Relaxed surfaces of La6CoPd2 (P-62m)

Miller indices refer to the conventional cell with roughly a = 8.6 Å, c = 4.2 Å. A slab's termination, or an adsorbate's site, needn't be the most stable one. Unless it was free, the lattice is the bulk crystal's, which may come from another functional.

A (11-20) slab (4 Co, 24 La and 8 Pd atoms), relaxed in RPBE with the first 16 atoms held:
36
Lattice="8.2928 0 0 0 14.7714 0 0 0 22.8711" pbc="T T F"
Co 0 0 9.798
Co 4.146 0 9.798
Pd 2.073 4.924 9.798
Pd 6.22 4.924 9.798
Pd 2.073 9.848 9.798
Pd 6.22 9.848 9.798
La 2.073 1.713 10.787
La 6.22 1.713 10.787
La 2.073 13.058 10.787
La 6.22 13.058 10.787
La 2.073 7.386 12.084
La 6.22 7.386 12.084
La 0 4.295 12.278
La 4.146 4.295 12.278
La 0 10.476 12.278
La 4.146 10.476 12.278
La 2.073 0 7.833
La 6.22 0 7.833
La 0 3.448 8.315
La 4.146 3.448 8.315
La 0 11.324 8.315
La 4.146 11.324 8.315
La 0 7.386 9.068
La 4.146 7.386 9.068
La 0 0 13.694
La 4.146 0 13.694
Pd 2.073 2.392 13.692
Pd 6.22 2.392 13.692
Pd 2.073 12.379 13.692
Pd 6.22 12.379 13.692
Co 0 7.386 14.048
Co 4.146 7.386 14.048
La 2.073 5.594 15.123
La 6.22 5.594 15.123
La 2.073 9.177 15.123
La 6.22 9.177 15.123

A (11-20) slab (4 Co, 24 La and 8 Pd atoms), relaxed in RPBE with the first 18 atoms held:
36
Lattice="8.2928 0 0 0 14.7714 0 0 0 22.8711" pbc="T T F"
La 2.073 0 6.583
La 6.22 0 6.583
La 0 3.448 7.065
La 4.146 3.448 7.065
La 0 11.324 7.065
La 4.146 11.324 7.065
La 0 7.386 7.818
La 4.146 7.386 7.818
Co 0 0 8.548
Co 4.146 0 8.548
Pd 2.073 4.924 8.548
Pd 6.22 4.924 8.548
Pd 2.073 9.848 8.548
Pd 6.22 9.848 8.548
La 2.073 1.713 9.537
La 6.22 1.713 9.537
La 2.073 13.058 9.537
La 6.22 13.058 9.537
La 2.073 7.386 10.983
La 6.22 7.386 10.983
La 0 4.285 11.109
La 4.146 4.285 11.109
La 0 10.486 11.109
La 4.146 10.486 11.109
La 0 0 12.459
La 4.146 0 12.459
Pd 2.073 2.381 12.463
Pd 6.22 2.381 12.463
Pd 2.073 12.391 12.463
Pd 6.22 12.391 12.463
Co 0 7.386 12.916
Co 4.146 7.386 12.916
La 2.073 5.576 13.973
La 6.22 5.576 13.973
La 2.073 9.195 13.973
La 6.22 9.195 13.973

A (11-20) slab with H added as an adsorbate (4 Co, 1 H, 24 La and 8 Pd atoms), relaxed in RPBE with the first 18 atoms held:
37
Lattice="8.2928 0 0 0 14.7714 0 0 0 22.8711" pbc="T T F"
La 2.073 0 6.583
La 6.22 0 6.583
La 0 3.448 7.065
La 4.146 3.448 7.065
La 0 11.324 7.065
La 4.146 11.324 7.065
La 0 7.386 7.818
La 4.146 7.386 7.818
Co 0 0 8.548
Co 4.146 0 8.548
Pd 2.073 4.924 8.548
Pd 6.22 4.924 8.548
Pd 2.073 9.848 8.548
Pd 6.22 9.848 8.548
La 2.073 1.713 9.537
La 6.22 1.713 9.537
La 2.073 13.058 9.537
La 6.22 13.058 9.537
La 1.981 7.293 10.995
La 6.263 7.313 10.985
La 8.221 10.524 10.952
La 4.218 4.249 11.129
La 0.098 4.261 11.116
La 4.083 10.449 11.114
La 8.292 14.738 12.447
Pd 2.125 2.314 12.473
Pd 6.287 2.308 12.478
Pd 2.018 12.346 12.461
Pd 6.19 12.329 12.466
La 4.157 14.731 12.48
Co 4.028 7.846 12.723
Co 8.235 7.053 13.443
La 6.551 5.484 14.035
La 2.363 5.584 13.989
La 1.85 9.223 13.965
La 5.983 9.188 14.003
H 8.092 7.907 14.786

A (11-20) slab (4 Co, 24 La and 8 Pd atoms), relaxed in RPBE with the first 18 atoms held:
36
Lattice="8.2928 0 0 0 14.7714 0 0 0 22.8711" pbc="T T F"
La 2.073 0 6.583
La 6.22 0 6.583
La 0 3.448 7.065
La 4.146 3.448 7.065
La 0 11.324 7.065
La 4.146 11.324 7.065
La 0 7.386 7.818
La 4.146 7.386 7.818
Co 0 0 8.548
Co 4.146 0 8.548
Pd 2.073 4.924 8.548
Pd 6.22 4.924 8.548
Pd 2.073 9.848 8.548
Pd 6.22 9.848 8.548
La 2.073 1.713 9.537
La 6.22 1.713 9.537
La 2.073 13.058 9.537
La 6.22 13.058 9.537
La 4.146 4.224 11.046
La 1.952 7.312 10.984
La 6.099 7.472 10.985
La 0 10.559 11.061
La 8.286 4.295 11.151
La 4.138 10.483 11.159
La 4.148 0.005 12.462
La 8.29 0.006 12.476
Pd 2.078 2.343 12.476
Pd 6.22 2.427 12.482
Pd 2.075 12.366 12.483
Pd 6.222 12.438 12.477
Co 8.163 6.919 12.957
Co 4.018 7.849 12.965
La 2.183 5.431 13.936
La 6.314 9.337 13.942
La 6.394 5.64 14.086
La 2.244 9.125 14.087
